Relaxed structures: amorphous Bi25Zr25Hf6Te44 oxide

A learned potential made each cell by melting and quenching, and DFT then relaxed it at 0 K.

A cell of the glass, with its volume free (Bi8Hf2O64Te15Zr9), relaxed in r2SCAN+rVV10:
98
Lattice="11.7511 0 0 0 11.7511 0 0 0 11.7511" pbc="T T T"
O 5.834 1.354 0.348
O 3.256 2.7 0.309
O 8.826 1.75 0.418
O 9.247 7.331 0.633
Bi 9.384 9.945 0.56
O 7.553 11.209 0.556
O 0.188 6.781 0.71
O 5.36 4.888 0.767
O 1.146 0.103 1.178
Zr 10.993 1.198 1.228
Bi 8.469 3.793 1.179
O 4.178 7.096 1.294
O 1.235 4.326 1.783
Hf 1.989 6.354 1.842
Te 10.569 6.971 2.013
Zr 0.957 9.903 2.013
O 10.046 5.164 2.089
O 10.862 8.844 2.242
O 9.907 11.501 2.178
Bi 2.681 1.234 2.344
O 10.045 2.744 2.265
O 2.039 8.299 2.263
Te 5.198 5.799 2.447
O 3.028 10.713 2.413
Bi 7.702 0.165 2.725
O 7.97 9.636 2.71
O 0.597 1.786 2.95
O 5.554 11.314 2.854
O 3.477 5.384 3.086
O 6.052 4.005 3.244
O 0.256 6.445 3.18
Bi 11.496 3.98 3.345
Te 4.497 9.866 3.286
O 9.219 7.229 3.407
O 0.417 10.614 3.822
Te 8.987 9.009 4.196
O 4.798 1.932 4.627
O 2.422 0.823 4.673
Zr 0.457 0.541 4.76
O 7.941 11.04 4.874
O 10.52 1.833 4.993
O 7.608 2.36 5.011
Te 5.993 3.289 5.016
O 4.113 10.32 5.04
O 7.598 8.219 5.22
Te 2.621 7.144 5.365
O 9.723 4.586 5.522
O 1.228 5.898 5.621
Zr 3.985 0.45 6
O 3.916 6.143 6.26
Te 9.907 2.916 6.382
Bi 8.117 6.487 6.413
O 10.085 7.12 6.493
Te 7.796 0.102 6.561
O 5.951 0.39 6.605
O 0.276 11.672 6.673
O 2.257 8.337 6.753
O 11.64 3.513 6.889
Zr 11.376 5.649 6.92
Te 10.903 10.162 7.148
O 3.311 2.11 7.187
O 7.669 10.274 7.561
O 3.3 11.188 7.648
O 5.012 8.755 7.987
Bi 3.06 5.283 8.218
O 1.007 6.134 8.26
Zr 3.138 9.315 8.334
O 7.746 7.323 8.383
O 9.947 4.986 8.476
Zr 6.726 9.094 8.808
Te 2.915 1.607 8.942
O 10.653 10.757 8.992
O 1.184 9.355 9.19
O 3.244 7.139 9.42
O 2.212 3.31 9.492
O 4.641 1.945 9.583
O 10.403 7.606 9.691
Te 10.517 3.777 9.859
O 4.719 4.833 9.988
O 6.033 10.705 10.018
Bi 0.738 7.293 10.234
Te 8.76 7.057 10.346
Te 0.404 10.868 10.287
O 0.194 4.862 10.386
O 8.136 8.843 10.461
O 3.434 9.947 10.461
O 7.068 3.068 10.79
O 5.544 8.177 10.783
Te 7.4 1.081 11.044
Zr 4.323 6.474 11.042
Hf 5.066 3.147 11.176
O 9.448 4.558 11.18
O 10.615 11.635 11.32
Te 5.037 9.943 11.395
O 0.032 2.505 11.572
Zr 1.578 3.757 11.589
O 2.462 5.743 11.66
O 0.325 9.515 11.651

A cell of the glass, with its volume free (Bi10Hf2O65Te15Zr8), relaxed in r2SCAN+rVV10:
100
Lattice="11.8492 0 0 0 11.8492 0 0 0 11.8492" pbc="T T T"
Zr 5.388 11.622 0.111
Bi 9.191 1.134 0.316
Bi 5.967 3.503 0.292
Te 1.081 3.718 0.298
O 5.185 9.547 0.548
O 2.943 3.548 0.603
O 10.156 6.556 0.741
O 10.438 2.71 0.861
Te 2.17 7.026 1.014
O 3.588 0.07 1.352
O 0.345 10.456 1.53
O 2.776 8.949 1.742
O 6.466 0.323 1.778
O 7.508 2.734 1.755
O 0.691 4.049 2.116
O 0.512 7.654 2.231
Te 4.894 8.712 2.228
O 9.764 8.653 2.306
Te 8.307 9.82 2.406
O 5.042 3.164 2.454
O 6.886 8.543 2.493
O 9.019 0.845 2.762
Te 3.336 3.698 3.039
O 9.976 4.799 2.964
Zr 10.535 6.81 2.97
O 2.528 1.984 3.113
Bi 7.741 4.999 3.068
Zr 1.051 9.513 3.139
Te 3.672 0.259 3.21
Te 7.297 1.457 3.16
Bi 10.975 2.888 3.166
O 4.789 10.212 3.336
O 2.121 11.22 3.669
O 8.633 6.826 3.971
O 8.394 10.159 4.244
O 8.16 3.201 4.299
O 11.309 9.75 4.355
O 11.553 6.64 4.645
O 2.363 8.566 4.578
O 3.877 3.675 4.895
O 6.626 5.297 4.883
O 0.04 3.646 4.97
O 3.793 6.555 5.681
Te 10.083 10.223 5.669
Zr 7.868 6.943 5.915
O 6.275 8.275 5.854
Zr 11.268 5.199 5.962
O 9.203 5.315 6.098
O 9.291 8.539 6.139
Zr 4.908 4.899 6.156
Te 2.497 7.767 6.226
Hf 7.863 3.787 6.289
Te 5.488 9.802 6.52
O 6.013 3.069 6.736
O 8.977 2.279 6.996
O 1.249 5.076 7.078
O 3.805 9.012 7.072
O 11.297 9.691 7.099
O 6.662 5.614 7.164
Bi 2.115 3.04 7.357
O 11.425 6.789 7.568
O 3.753 4.395 7.705
O 11.041 3.894 7.809
O 8.323 7.308 8.117
Hf 10.147 8.291 8.151
O 6.219 9.873 8.217
O 8.22 4.172 8.473
O 3.877 1.882 8.61
Te 9.688 2.986 8.714
Bi 5.996 2.257 8.774
Te 0.578 5.657 8.877
O 1.288 0.627 8.961
O 2.224 6.633 8.999
O 4.925 6.561 8.973
O 9.291 9.962 8.954
Zr 6.99 6.07 9.185
Te 11.433 11.629 9.177
O 1.663 3.698 9.333
O 5.796 4.145 9.715
Bi 3.625 5.051 9.834
Zr 7.63 9.636 9.941
O 10.513 7.513 10.004
O 0.211 10.081 10.022
Bi 4.401 8.303 10.129
O 10.312 4.353 10.318
O 6.523 7.951 10.251
Bi 2.875 1.302 10.372
O 3.957 11.333 10.508
O 10.936 0.632 10.785
O 7.018 11.278 10.812
O 7.831 5.59 10.969
O 8.106 2.877 11.126
O 5.245 1.765 11.237
O 1.445 8.117 11.496
O 8.733 8.967 11.577
O 1.169 5.561 11.677
O 3.867 6.906 11.696
Te 10.483 8.247 11.739
Te 9.174 4.503 11.784
Bi 1.668 10.264 11.785

A cell of the glass, with its volume free (Bi8Hf2O66Te16Zr9), relaxed in r2SCAN+rVV10:
101
Lattice="11.6589 0 0 0 11.6589 0 0 0 11.6589" pbc="T T T"
O 9.753 4.002 0.002
O 1.699 9.998 0.063
Hf 9.538 7.67 0.323
O 3.117 0.619 0.401
O 2.177 7.085 0.385
O 5.044 10.582 0.628
O 7.275 0.191 0.71
O 11.312 6.65 0.671
O 6.434 6.7 0.736
Zr 11.37 4.541 0.844
Te 4.034 6.96 0.813
Zr 0.826 8.443 1.12
Te 5.005 0.718 1.168
O 8.22 8.881 1.191
O 1.004 2.946 1.332
Te 8.872 1.092 1.409
O 9.897 11.169 1.396
Bi 0.634 0.925 1.847
O 3.814 5.408 1.872
O 9.014 6.44 1.898
O 10.773 8.677 2.31
O 6.352 3.655 2.46
Zr 7.264 7.574 2.54
O 10.464 1.739 2.718
Te 8.136 4.181 2.775
O 11.055 4.829 2.818
O 1.984 9.174 2.759
O 4.598 0.409 2.996
Zr 9.045 9.971 2.963
O 8.161 0.574 3.115
O 1.101 6.77 3.116
O 5.323 7.259 3.135
O 3.975 3.224 3.288
Bi 1.836 4.101 3.333
Hf 10.595 6.793 3.322
O 6.997 9.542 3.381
Zr 5.082 5.207 3.55
O 1.654 1.696 3.719
O 7.294 5.664 3.73
O 8.892 8.034 3.823
Bi 4.981 9.52 4.166
O 8.454 3.198 4.345
Te 2.011 7.991 4.256
Te 5.081 2.098 4.369
O 3.391 5.672 4.622
O 9.883 10.93 4.559
Zr 9.51 1.376 4.66
O 0.312 8.382 4.994
O 5.472 3.918 5.246
O 10.32 6.194 5.176
O 11.281 1.619 5.517
O 1.561 3.542 5.543
O 3.739 1.597 5.568
Te 1.525 1.652 5.604
O 5.49 8.162 5.705
O 3.018 10.25 5.8
O 5.64 10.965 5.91
Bi 8.288 7.032 6.016
O 1.421 6.138 6.245
O 9.873 8.604 6.241
Te 11.145 10.029 6.334
O 8.675 1.577 6.534
Te 3.004 5.143 6.602
Te 7.707 10.395 6.623
Bi 7.135 3.94 6.829
Zr 11.301 6.992 6.908
Te 4.076 11.086 7.079
O 9.605 10.789 7.339
O 6.447 5.947 7.376
O 7.416 8.744 7.492
O 9.513 6.195 7.596
O 3.626 6.677 7.597
Zr 5.376 7.716 7.628
O 0.195 8.894 7.707
O 5.812 2.569 7.95
O 4.564 9.604 8.139
O 7.308 11.435 8.117
Zr 9.331 1.026 8.364
O 2.105 4.42 8.39
O 11.386 0.437 8.471
O 0.149 6.331 8.838
O 10.449 2.714 8.915
O 7.8 3.828 9.009
O 2.208 0.073 9.506
Bi 9.732 4.731 9.49
Bi 0.805 1.959 9.584
Te 1.757 5.799 9.645
O 6.026 7.804 9.723
Te 6.34 2.488 9.77
O 7.907 1.395 9.935
O 9.445 11.046 9.993
O 5.428 0.733 10.108
Te 11.282 10.631 10.094
Bi 7.026 10.867 10.408
Te 6.537 6.214 10.541
O 8.494 6.76 10.557
O 0.859 4.545 10.722
Te 3.181 10.781 10.799
O 4.418 5.965 10.91
O 11.578 0.669 11.157
O 10.917 9.065 11.369

A cell of the glass, with its volume free (Bi8Hf2O64Te15Zr9), relaxed in r2SCAN+rVV10:
98
Lattice="11.6427 0 0 0 11.6427 0 0 0 11.6427" pbc="T T T"
Te 2.259 11.201 0.036
Zr 4.145 4.207 0.103
O 11.402 5.734 0.184
Te 0.106 2.079 0.384
O 2.435 7.959 0.529
O 5.711 3.043 0.905
O 7.725 10.173 1.031
O 7.392 0.961 1.082
O 7.34 5.188 1.278
Bi 10.213 9.139 1.348
O 3.663 11.607 1.272
O 1.021 0.67 1.403
Te 7.519 2.982 1.388
Te 9.972 5.445 1.384
O 9.278 7.212 1.423
O 4.645 5.784 1.456
O 3.155 3.02 1.596
Te 6.285 6.677 1.674
O 10.588 2.367 1.868
Te 1.813 7.244 2.132
O 0.379 8.435 2.346
Te 4.273 1.964 2.64
Te 7.194 10.888 2.77
O 10.902 5.548 3.003
O 2.987 8.347 3.149
O 7.197 2.795 3.198
Te 2.619 10.781 3.225
O 8.772 0.035 3.416
O 7.714 9.178 3.427
O 6.513 6.607 3.524
O 2.838 1.063 3.714
Bi 11.485 1.374 3.671
O 4.318 10.386 3.985
O 4.425 3.172 4.124
O 0.684 3.332 4.124
O 9.834 2.373 4.659
Bi 10.659 4.399 4.909
Zr 7.347 7.962 4.947
O 1.936 10.264 4.964
Bi 6.217 3.919 5.185
Zr 3.167 8.603 5.249
O 8.758 6.689 5.271
O 2.22 6.838 5.327
O 6.819 11.294 5.321
Zr 8.602 0.789 5.405
O 5.125 7.649 5.456
O 10.463 11.621 5.709
O 1.03 1.383 5.914
Bi 2.199 3.18 5.861
Bi 4.816 0.052 5.962
O 7.472 2.345 6.031
O 8.838 9.152 6.324
O 0.691 4.662 6.565
O 4.448 9.755 6.736
O 5.204 2.948 6.87
O 5.368 5.471 6.974
Te 0.235 11.619 6.975
Hf 1.402 6.51 7.104
O 7.047 7.757 7.144
Zr 9.258 6.946 7.25
O 11.221 7.438 7.215
O 2.284 8.502 7.198
Te 5.254 7.284 7.33
O 8.439 0.448 7.584
O 8.043 5.329 7.6
O 2.723 11.481 7.791
Hf 6.866 1.984 7.993
O 2.822 2.787 8.036
Te 8.483 9.962 8.038
O 2.973 5.669 8.128
O 11.283 1.272 8.209
O 5.347 0.676 8.274
O 10.339 10.367 8.344
O 8.881 2.897 8.401
Zr 4.436 4.201 8.471
Te 3.088 9.757 8.523
O 6.5 3.724 8.935
O 10.13 5.507 8.881
O 9.165 8.211 8.87
Zr 3.49 1.259 9.215
Te 8.372 4.514 9.264
O 0.94 6.867 9.317
Zr 11.296 8.565 9.252
O 1.326 9.758 9.315
Zr 9.731 1.238 9.532
Bi 0.2 4.689 9.948
O 7.546 1.494 10.072
O 4.263 2.862 10.169
O 4.813 5.447 10.177
Bi 2.982 6.87 10.289
O 3.704 11.029 10.298
O 8.766 10.981 10.345
O 10.282 3.066 10.565
O 1.979 1.157 10.661
O 10.936 8.719 11.118
Te 7.132 11.516 11.116
O 10.831 0.666 11.175
O 2.355 5.077 11.222

A cell of the glass, with its volume free (Bi10Hf2O65Te15Zr8), relaxed in r2SCAN+rVV10:
100
Lattice="11.8049 0 0 0 11.8049 0 0 0 11.8049" pbc="T T T"
O 4.678 7.038 0.294
O 2.238 5.313 0.382
O 11.342 0.019 0.462
O 11.241 5.078 0.467
Bi 9.174 6.365 0.482
O 5.4 10.009 0.539
Zr 9.458 10.268 0.478
O 4.772 0.87 0.616
O 8 8.955 0.624
Zr 3.51 10.807 0.571
O 7.081 2.273 0.692
Hf 6.58 4.38 0.719
O 2.141 0.685 0.971
O 0.944 3 0.963
O 10.702 8.548 0.994
O 7.051 6.34 1.077
Hf 2.75 7.101 1.231
Zr 6.188 8.248 1.205
O 8.721 4.253 1.397
Te 6.422 0.685 1.526
O 2.904 9.113 1.53
Te 2.714 2.384 1.704
O 10.032 1.841 1.972
Te 11.306 0.393 2.311
O 5.587 4.039 2.321
O 1.161 7.109 2.396
Bi 10.655 4.196 2.533
O 9.92 10.895 2.463
O 3.696 11.245 2.71
O 9.93 6.345 2.76
O 3.93 6.466 2.776
O 0.837 10.288 2.847
Bi 11.343 8.282 3
O 6.123 8.763 3.08
O 6.132 1.462 3.211
O 2.047 2.17 3.362
Te 2.583 10.017 3.566
Bi 6.475 3.586 4.173
O 8.862 8.514 4.207
Bi 7.294 9.916 4.383
O 0.477 4.436 4.509
Te 3.403 5.824 4.463
O 6.882 6.084 4.666
Zr 8.965 6.618 4.668
O 4.503 4.348 4.838
O 9.506 4.432 4.766
O 2.245 11.254 5.018
Te 4.401 1.163 5.175
O 4.351 7.048 5.535
O 5.226 11.276 5.499
O 10.844 6.601 5.569
Te 10.306 0.599 5.651
O 5.864 2.14 5.853
Te 11.087 4.73 5.855
O 6.466 8.671 6.061
O 8.804 11.218 6.188
O 0.083 1.69 6.397
Te 6.419 6.782 6.384
O 11.42 11.027 6.393
O 3.31 1.279 6.75
O 8.307 6.736 6.683
Bi 4.35 9.58 6.673
Zr 1.573 0.217 6.814
O 9.441 1.899 6.812
O 2.472 10.408 7.658
Bi 7.799 0.479 7.872
Te 2.436 4.549 7.891
O 5.559 10.561 8.143
O 0.973 3.453 8.306
Bi 10.052 9.972 8.31
Zr 11.122 2.092 8.401
O 4.011 3.681 8.414
O 3.815 8.222 8.573
O 9.922 0.319 8.709
O 0.905 0.619 8.797
O 9.891 3.771 8.837
O 8.012 10.278 8.884
Te 8.075 4.165 8.963
O 0.527 8.755 9.058
O 2.319 5.702 9.337
O 7.539 2.429 9.418
Zr 2.386 9.522 9.431
Te 6.002 10.255 9.987
Bi 4.557 2.39 10.054
Te 4.328 7.032 10.101
O 10.298 7.053 10.145
O 5.943 8.338 10.169
O 4.081 10.573 10.275
O 11.347 2.132 10.474
O 10.494 9.755 10.544
O 2.516 2.321 10.701
O 8.039 4.787 10.731
Te 11.617 8.159 10.776
Zr 1.066 0.849 10.871
O 2.768 7.894 10.86
O 1.769 10.684 11.013
O 5.185 4.039 11.138
Te 0.911 4.329 11.312
O 8.501 0.104 11.705
Bi 9.209 2.133 11.692

A cell of the glass, with its volume free (Bi8Hf2O64Te15Zr9), relaxed in r2SCAN+rVV10:
98
Lattice="11.5614 0 0 0 11.5614 0 0 0 11.5614" pbc="T T T"
O 9.519 6.627 0.017
O 6.532 3.512 0.064
O 11.07 3.622 0.167
O 5.547 8.215 0.242
Bi 9.03 4.11 0.313
Te 4.424 6.65 0.368
O 11.064 8.806 0.489
Te 1.267 9.674 0.642
Zr 1.198 4.518 0.746
O 8.695 1.956 1.008
O 0.443 6.348 1.126
O 2.59 8.535 1.184
Bi 7.385 9.256 1.264
O 5.98 1.435 1.522
Te 5.458 3.323 1.609
O 5.637 5.764 1.562
Te 10.511 7.328 1.588
O 2.872 4.671 1.971
O 2.26 1.859 2.147
O 7.718 7.543 2.441
O 8.756 11.001 2.351
O 9.34 4.822 2.592
O 5.916 9.837 2.641
O 6.888 3.844 2.732
Te 8.475 1.245 2.773
O 0.549 4.045 2.779
O 0.287 8.502 3.046
Zr 6.924 5.885 3.27
Te 1.303 0.814 3.377
O 10.139 1.985 3.37
Te 4.391 8.887 3.491
Zr 2.591 3.736 3.682
Te 10.559 4.131 3.855
O 2.74 11.266 3.916
O 4.395 2.782 3.985
O 5.359 7.293 4.005
Bi 4.916 0.545 4.103
O 11.125 6.119 4.203
O 1.467 2.188 4.66
O 8.207 6.525 4.827
Te 0.097 7.833 4.765
O 6.738 1.651 5.045
O 5.907 5.04 5.006
O 5.046 9.843 5.017
O 3.072 5.058 5.109
O 3.057 8.128 5.086
Bi 7.672 8.813 5.227
O 10.064 8.794 5.179
Zr 5.554 3.129 5.808
Zr 4.399 6.369 5.786
O 4.439 1.021 6.135
O 9.477 4.566 6.172
Te 3.246 9.452 6.6
Bi 8.298 1.316 6.676
Te 8.055 5.885 6.654
O 6.723 7.507 6.677
O 8.262 9.943 6.951
O 7.251 3.124 7.14
O 4.343 8.063 7.201
O 9.395 7.087 7.305
Te 10.955 4.247 7.545
O 5.052 5.593 7.519
O 4.712 3.027 7.635
O 1.744 8.782 7.563
Bi 10.271 9.399 7.611
O 10.318 2.482 7.729
O 6.752 0.422 7.959
O 2.216 6.023 7.987
Hf 4.669 1.034 8.13
O 9.627 11.507 8.329
O 4.154 10.568 8.53
Zr 5.611 7.1 8.722
O 0.891 3.65 8.891
O 9.939 4.934 8.985
O 2.886 1.388 9.104
Bi 6.414 3.8 9.116
Te 2.549 4.508 9.118
O 11.329 7.513 9.108
Zr 7.723 10.528 9.119
O 7.454 6.416 9.235
Hf 1.702 7.62 9.231
O 6.134 9.062 9.273
O 9.014 8.938 9.372
Zr 9.426 6.899 9.541
Bi 10.253 1.443 9.821
O 5.554 1.887 9.838
O 3.824 7.961 9.761
O 8.287 2.667 10.027
Te 4.601 9.761 10.268
O 5.054 5.772 10.373
O 1.559 9.371 10.383
O 1.925 5.719 10.528
O 8.556 0.099 10.62
O 6.212 10.992 10.719
O 0.807 0.747 10.914
Te 2.557 1.314 10.956
O 2.414 3.201 11.119
Zr 7.009 1.348 11.204
